Relaxed crystal structures

BiTe2 (P-3m1), relaxed in r2SCAN+D4:
{"group": "P-3m1", "cell": {"a": 4.543, "c": 5.608}, "sites": [["Bi", "1a", 0, 0, 0], ["Te", "2d", "1/3", "2/3", 0.3129]]}

AgTe2 (P-3m1), relaxed in r2SCAN+D4:
{"group": "P-3m1", "cell": {"a": 4.199, "c": 5.166}, "sites": [["Ag", "1a", 0, 0, 0], ["Te", "2d", "1/3", "2/3", 0.2908]]}

LuTe2 (P-3m1), relaxed in r2SCAN+D4:
{"group": "P-3m1", "cell": {"a": 4.173, "c": 6.613}, "sites": [["Lu", "1a", 0, 0, 0], ["Te", "2d", "1/3", "2/3", 0.2655]]}

Cu2Te (P-3m1), relaxed in r2SCAN+D4:
{"group": "P-3m1", "cell": {"a": 3.937, "c": 3.904}, "sites": [["Te", "1a", 0, 0, 0], ["Cu", "2d", "1/3", "2/3", 0.3679]]}

Sb2Te (P-3m1), relaxed in r2SCAN+D4:
{"group": "P-3m1", "cell": {"a": 4.361, "c": 5.488}, "sites": [["Te", "1a", 0, 0, 0], ["Sb", "2d", "1/3", "2/3", 0.3505]]}

AsTe2 (P-3m1), relaxed in r2SCAN+D4:
{"group": "P-3m1", "cell": {"a": 4.2, "c": 5.418}, "sites": [["As", "1a", 0, 0, 0], ["Te", "2d", "1/3", "2/3", 0.3022]]}

YTe2 (P-3m1), relaxed in r2SCAN+D4:
{"group": "P-3m1", "cell": {"a": 4.324, "c": 6.496}, "sites": [["Y", "1a", 0, 0, 0], ["Te", "2d", "1/3", "2/3", 0.2688]]}
